Relaxed crystal structures

Bi2RuO7 (P4mm), relaxed in r2SCAN+rVV10:
{"group": "P4mm", "cell": {"a": 6.43, "c": 4.2}, "sites": [["Bi", "2c", 0.5, 0, 0], ["Ru", "1a", 0, 0, 0.1662], ["O", "1a", 0, 0, 0.5574], ["O", "2c", 0.5, 0, 0.5046], ["O", "4d", 0.1989, 0.1989, 0.04]]}

Bi2RuO7 (Ima2), relaxed in r2SCAN+rVV10:
{"group": "Ima2", "cell": {"a": 7.495, "b": 7.613, "c": 10.698}, "sites": [["Bi", "4a", 0, 0, 0], ["Bi", "4b", 0.25, 0.24, 0.2162], ["Ru", "4b", 0.25, 0.7415, 0.2505], ["O", "4b", 0.25, 0.1235, 0.0161], ["O", "4b", 0.25, 0.5314, 0.7944], ["O", "4b", 0.25, 0.5569, 0.1586], ["O", "8c", 0.0341, 0.6884, 0.6396], ["O", "8c", 0.0534, 0.6787, 0.355]]}

Bi2RuO7 (P-1), relaxed in r2SCAN+rVV10:
{"group": "P-1", "cell": {"a": 3.793, "b": 8.064, "c": 36.264, "alpha": 85.78, "beta": 87.79, "gamma": 76.44}, "sites": [["Bi", "2i", 0.0822, 0.099, 0.1427], ["Bi", "2i", 0.1, 0.974, 0.2663], ["Bi", "2i", 0.1413, 0.8161, 0.3674], ["Bi", "2i", 0.1577, 0.6966, 0.4849], ["Bi", "2i", 0.2007, 0.5358, 0.5851], ["Bi", "2i", 0.2159, 0.4193, 0.7018], ["Bi", "2i", 0.2596, 0.2574, 0.8016], ["Bi", "2i", 0.2671, 0.1662, 0.9144], ["Ru", "2i", 0.412, 0.4517, 0.1304], ["Ru", "2i", 0.4229, 0.3628, 0.2193], ["Ru", "2i", 0.4614, 0.1906, 0.3468], ["Ru", "2i", 0.4801, 0.0874, 0.4361], ["O", "2i", 0.0224, 0.9071, 0.5646], ["O", "2i", 0.0291, 0.3791, 0.0466], ["O", "2i", 0.0363, 0.8145, 0.6525], ["O", "2i", 0.08, 0.631, 0.7812], ["O", "2i", 0.0867, 0.5516, 0.8696], ["O", "2i", 0.1531, 0.9145, 0.203], ["O", "2i", 0.1597, 0.9872, 0.0874], ["O", "2i", 0.2043, 0.7341, 0.3077], ["O", "2i", 0.2088, 0.5038, 0.9651], ["O", "2i", 0.2087, 0.6417, 0.421], ["O", "2i", 0.2626, 0.456, 0.5254], ["O", "2i", 0.2658, 0.8178, 0.0104], ["O", "2i", 0.2675, 0.3627, 0.6388], ["O", "2i", 0.3168, 0.1004, 0.8584], ["O", "2i", 0.318, 0.5545, 0.2447], ["O", "2i", 0.3207, 0.1785, 0.7429], ["O", "2i", 0.3291, 0.6386, 0.0986], ["O", "2i", 0.333, 0.8768, 0.9801], ["O", "2i", 0.3394, 0.5625, 0.1753], ["O", "2i", 0.3768, 0.2747, 0.4629], ["O", "2i", 0.3777, 0.3796, 0.3173], ["O", "2i", 0.393, 0.2931, 0.3934], ["O", "2i", 0.4352, 0.9971, 0.6797], ["O", "2i", 0.4364, 0.1013, 0.5344], ["O", "2i", 0.4514, 0.0153, 0.6105], ["O", "2i", 0.4782, 0.7484, 0.8919], ["O", "2i", 0.4939, 0.255, 0.1734], ["O", "2i", 0.4953, 0.823, 0.7505]]}

Bi2RuO7 (C2/c), relaxed in r2SCAN+rVV10:
{"group": "C2/c", "cell": {"a": 13.165, "b": 8.917, "c": 10.974, "beta": 95.56}, "sites": [["Bi", "4a", 0, 0, 0], ["Bi", "4e", 0, 0.2238, 0.25], ["Bi", "8f", 0.1366, 0.1231, 0.7639], ["Ru", "8f", 0.1684, 0.4933, 0.4327], ["O", "8f", 0.0041, 0.1789, 0.6277], ["O", "8f", 0.0563, 0.3989, 0.4408], ["O", "8f", 0.1025, 0.083, 0.379], ["O", "8f", 0.1041, 0.0926, 0.1376], ["O", "8f", 0.1591, 0.4083, 0.7942], ["O", "8f", 0.2089, 0.3916, 0.0526], ["O", "8f", 0.2397, 0.1424, 0.5876]]}

Bi2RuO7 (Cmcm), relaxed in r2SCAN+rVV10:
{"group": "Cmcm", "cell": {"a": 5.523, "b": 19.379, "c": 5.579}, "sites": [["Bi", "4c", 0, 0.067, 0.25], ["Bi", "4c", 0, 0.4326, 0.25], ["Ru", "4c", 0, 0.6708, 0.25], ["O", "4c", 0, 0.7562, 0.25], ["O", "8e", 0.2424, 0, 0], ["O", "16h", 0.2226, 0.3622, 0.5314]]}

Bi2RuO7 (P1), relaxed in r2SCAN+rVV10:
{"group": "P1", "cell": {"a": 5.436, "b": 5.446, "c": 36.478, "alpha": 91.43, "beta": 90.93, "gamma": 92.53}, "sites": [["Bi", "1a", 0, 0, 0], ["Bi", "1a", 0.0006, 0.5146, 0.07], ["Bi", "1a", 0.0103, 0.0701, 0.2888], ["Bi", "1a", 0.0179, 0.5417, 0.2184], ["Bi", "1a", 0.4098, 0.9831, 0.6387], ["Bi", "1a", 0.4209, 0.4516, 0.5664], ["Bi", "1a", 0.429, 0.0067, 0.7834], ["Bi", "1a", 0.4739, 0.4814, 0.8536], ["Bi", "1a", 0.4928, 0.5028, 0.002], ["Bi", "1a", 0.5083, 0.0123, 0.0721], ["Bi", "1a", 0.5102, 0.5693, 0.2888], ["Bi", "1a", 0.5204, 0.0375, 0.2165], ["Bi", "1a", 0.913, 0.4797, 0.6368], ["Bi", "1a", 0.9202, 0.9513, 0.5664], ["Bi", "1a", 0.932, 0.5024, 0.7852], ["Bi", "1a", 0.9761, 0.977, 0.8553], ["Ru", "1a", 0.0173, 0.5792, 0.3448], ["Ru", "1a", 0.4314, 0.4787, 0.7109], ["Ru", "1a", 0.4677, 0.9992, 0.9278], ["Ru", "1a", 0.4994, 0.543, 0.1442], ["Ru", "1a", 0.9137, 0.4422, 0.5104], ["Ru", "1a", 0.9377, 0.9851, 0.7109], ["Ru", "1a", 0.9741, 0.5056, 0.9279], ["Ru", "1a", 0.9933, 0.0368, 0.1443], ["O", "1a", 0.0194, 0.5909, 0.3902], ["O", "1a", 0.1371, 0.2248, 0.5279], ["O", "1a", 0.1422, 0.8364, 0.9281], ["O", "1a", 0.1441, 0.6725, 0.5288], ["O", "1a", 0.1479, 0.7614, 0.1437], ["O", "1a", 0.1508, 0.6254, 0.711], ["O", "1a", 0.1768, 0.9456, 0.4556], ["O", "1a", 0.1807, 0.2023, 0.6033], ["O", "1a", 0.1828, 0.7052, 0.6017], ["O", "1a", 0.2023, 0.2411, 0.818], ["O", "1a", 0.2029, 0.7424, 0.8208], ["O", "1a", 0.2232, 0.2819, 0.0363], ["O", "1a", 0.2288, 0.781, 0.0347], ["O", "1a", 0.2379, 0.3541, 0.3285], ["O", "1a", 0.2427, 0.8033, 0.3263], ["O", "1a", 0.2495, 0.3211, 0.2526], ["O", "1a", 0.2544, 0.3585, 0.9271], ["O", "1a", 0.2538, 0.8213, 0.2535], ["O", "1a", 0.2631, 0.1479, 0.7101], ["O", "1a", 0.2873, 0.2523, 0.1438], ["O", "1a", 0.3861, 0.9675, 0.4671], ["O", "1a", 0.4102, 0.448, 0.4384], ["O", "1a", 0.415, 0.0501, 0.8789], ["O", "1a", 0.4232, 0.0738, 0.9766], ["O", "1a", 0.4389, 0.5852, 0.0952], ["O", "1a", 0.4417, 0.6028, 0.193], ["O", "1a", 0.4875, 0.422, 0.662], ["O", "1a", 0.4951, 0.4325, 0.7598], ["O", "1a", 0.521, 0.5735, 0.4169], ["O", "1a", 0.5446, 0.0538, 0.3881], ["O", "1a", 0.6224, 0.7241, 0.9285], ["O", "1a", 0.6427, 0.77, 0.7116], ["O", "1a", 0.6678, 0.8736, 0.1447], ["O", "1a", 0.6764, 0.1997, 0.6017], ["O", "1a", 0.6817, 0.7, 0.6026], ["O", "1a", 0.6882, 0.2179, 0.5288], ["O", "1a", 0.6928, 0.6671, 0.5267], ["O", "1a", 0.7019, 0.2428, 0.8203], ["O", "1a", 0.7038, 0.7414, 0.8185], ["O", "1a", 0.7232, 0.2819, 0.0357], ["O", "1a", 0.7293, 0.7815, 0.0373], ["O", "1a", 0.7484, 0.3159, 0.2536], ["O", "1a", 0.7496, 0.8185, 0.2519], ["O", "1a", 0.7539, 0.0758, 0.3996], ["O", "1a", 0.7623, 0.2148, 0.9277], ["O", "1a", 0.7799, 0.396, 0.1449], ["O", "1a", 0.7835, 0.2608, 0.7108], ["O", "1a", 0.7867, 0.3488, 0.3265], ["O", "1a", 0.7938, 0.7965, 0.3272], ["O", "1a", 0.9067, 0.5516, 0.879], ["O", "1a", 0.9119, 0.4307, 0.465], ["O", "1a", 0.9234, 0.5627, 0.9768], ["O", "1a", 0.9354, 0.0925, 0.0955], ["O", "1a", 0.954, 0.1066, 0.1932], ["O", "1a", 0.9775, 0.9108, 0.6621], ["O", "1a", 0.9939, 0.9331, 0.7598]]}

Bi2RuO7 (P-1), relaxed in r2SCAN+rVV10:
{"group": "P-1", "cell": {"a": 7.601, "b": 8.043, "c": 9.387, "alpha": 86.78, "beta": 80.95, "gamma": 76.57}, "sites": [["Bi", "2i", 0.0589, 0.1703, 0.0936], ["Bi", "2i", 0.1562, 0.1173, 0.6302], ["Bi", "2i", 0.3573, 0.8232, 0.332], ["Bi", "2i", 0.428, 0.8313, 0.9079], ["Ru", "2i", 0.2064, 0.525, 0.1739], ["Ru", "2i", 0.2874, 0.4749, 0.8264], ["O", "2i", 0.0235, 0.8194, 0.5553], ["O", "2i", 0.0299, 0.5033, 0.8544], ["O", "2i", 0.054, 0.0613, 0.3322], ["O", "2i", 0.1077, 0.7177, 0.285], ["O", "2i", 0.1386, 0.0139, 0.8817], ["O", "2i", 0.2275, 0.6615, 0.9908], ["O", "2i", 0.2487, 0.3379, 0.2742], ["O", "2i", 0.2901, 0.6612, 0.723], ["O", "2i", 0.3116, 0.3484, 0.0083], ["O", "2i", 0.3282, 0.2779, 0.7206], ["O", "2i", 0.3556, 0.9618, 0.1184], ["O", "2i", 0.4371, 0.5855, 0.2042], ["O", "2i", 0.444, 0.1759, 0.4566], ["O", "2i", 0.4824, 0.9408, 0.6448]]}

Bi2RuO6 (Cm), relaxed in r2SCAN+rVV10:
{"group": "Cm", "cell": {"a": 5.368, "b": 15.968, "c": 5.369, "beta": 92.32}, "sites": [["Bi", "4b", 0, 0.1677, 0], ["Bi", "4b", 0.0021, 0.3295, 0.4988], ["Ru", "2a", 0.0086, 0, 0.4826], ["Ru", "2a", 0.5178, 0, 0.9917], ["O", "2a", 0.2195, 0, 0.781], ["O", "2a", 0.3683, 0, 0.2763], ["O", "2a", 0.7239, 0, 0.6318], ["O", "2a", 0.8511, 0, 0.1494], ["O", "4b", 0.0614, 0.3873, 0.9307], ["O", "4b", 0.0691, 0.1128, 0.4399], ["O", "4b", 0.271, 0.2522, 0.2282], ["O", "4b", 0.2725, 0.2486, 0.7294]]}

Bi2RuO7 (P21), relaxed in r2SCAN+rVV10:
{"group": "P2_1", "cell": {"a": 5.873, "b": 5.393, "c": 9.549, "beta": 105.79}, "sites": [["Bi", "2a", 0.0296, 0, 0.1546], ["Bi", "2a", 0.4003, 0.9773, 0.8521], ["Ru", "2a", 0.1943, 0.5153, 0.349], ["O", "2a", 0.0502, 0.7826, 0.6946], ["O", "2a", 0.0545, 0.2402, 0.6867], ["O", "2a", 0.1039, 0.1245, 0.9631], ["O", "2a", 0.3394, 0.5169, 0.5229], ["O", "2a", 0.3256, 0.281, 0.2482], ["O", "2a", 0.3263, 0.7429, 0.2472], ["O", "2a", 0.3423, 0.5961, 0.9334]]}
